Relaxed crystal structures

CsRbTc2Cl6 (Fm-3m), relaxed in r2SCAN:
{"group": "Fm-3m", "cell": {"a": 10.458}, "sites": [["Cs", "4a", 0, 0, 0], ["Rb", "4b", 0.5, 0.5, 0.5], ["Tc", "8c", 0.25, 0.25, 0.25], ["Cl", "24d", 0, 0.25, 0.25]]}

Cs2NaTcCl6 (Fm-3m), relaxed in r2SCAN:
{"group": "Fm-3m", "cell": {"a": 10.378}, "sites": [["Cs", "8c", 0.25, 0.25, 0.25], ["Na", "4b", 0.5, 0.5, 0.5], ["Tc", "4a", 0, 0, 0], ["Cl", "24e", 0.2328, 0, 0]]}

Cs2CdTcCl6 (Fm-3m), relaxed in r2SCAN:
{"group": "Fm-3m", "cell": {"a": 10.541}, "sites": [["Cs", "8c", 0.25, 0.25, 0.25], ["Cd", "4b", 0.5, 0.5, 0.5], ["Tc", "4a", 0, 0, 0], ["Cl", "24e", 0.2492, 0, 0]]}

K2TcI6 (Fm-3m), relaxed in r2SCAN:
{"group": "Fm-3m", "cell": {"a": 11.358}, "sites": [["K", "8c", 0.25, 0.25, 0.25], ["Tc", "4a", 0, 0, 0], ["I", "24e", 0.2415, 0, 0]]}

Tl2TcCl6 (Fm-3m), relaxed in r2SCAN:
{"group": "Fm-3m", "cell": {"a": 9.875}, "sites": [["Tl", "8c", 0.25, 0.25, 0.25], ["Tc", "4a", 0, 0, 0], ["Cl", "24e", 0.239, 0, 0]]}

K2TcBr6 (Fm-3m), relaxed in r2SCAN:
{"group": "Fm-3m", "cell": {"a": 10.432}, "sites": [["K", "8c", 0.25, 0.25, 0.25], ["Tc", "4a", 0, 0, 0], ["Br", "24e", 0.2415, 0, 0]]}

RbKTc2Cl6 (Fm-3m), relaxed in r2SCAN:
{"group": "Fm-3m", "cell": {"a": 10.389}, "sites": [["K", "4a", 0, 0, 0], ["Rb", "4b", 0.5, 0.5, 0.5], ["Tc", "8c", 0.25, 0.25, 0.25], ["Cl", "24d", 0, 0.25, 0.25]]}

RbKTc2Cl6 (Fm-3m), relaxed in r2SCAN:
{"group": "Fm-3m", "cell": {"a": 10.557}, "sites": [["K", "4a", 0, 0, 0], ["Rb", "4b", 0.5, 0.5, 0.5], ["Tc", "8c", 0.25, 0.25, 0.25], ["Cl", "24d", 0, 0.25, 0.25]]}
